Relaxed crystal structures

NdScO3 (Pnma), relaxed in r2SCAN:
{"group": "Pnma", "cell": {"a": 5.8, "b": 8.019, "c": 5.578}, "sites": [["Nd", "4c", 0.0565, 0.25, 0.4844], ["Sc", "4a", 0, 0, 0], ["O", "4c", 0.4603, 0.25, 0.6081], ["O", "8d", 0.2001, 0.5571, 0.699]]}

PrGaO3 (R-3c), relaxed in r2SCAN:
{"group": "R-3c", "cell": {"a": 5.52, "c": 13.202}, "sites": [["Pr", "6a", 0, 0, 0.25], ["Ga", "6b", 0, 0, 0], ["O", "18e", 0.566, 0, 0.25]]}

SmAlO3 (Pnma), relaxed in r2SCAN:
{"group": "Pnma", "cell": {"a": 5.291, "b": 7.47, "c": 5.284}, "sites": [["Sm", "4c", 0.0292, 0.25, 0.4927], ["Al", "4a", 0, 0, 0], ["O", "4c", 0.4896, 0.25, 0.568], ["O", "8d", 0.2229, 0.5364, 0.7237]]}
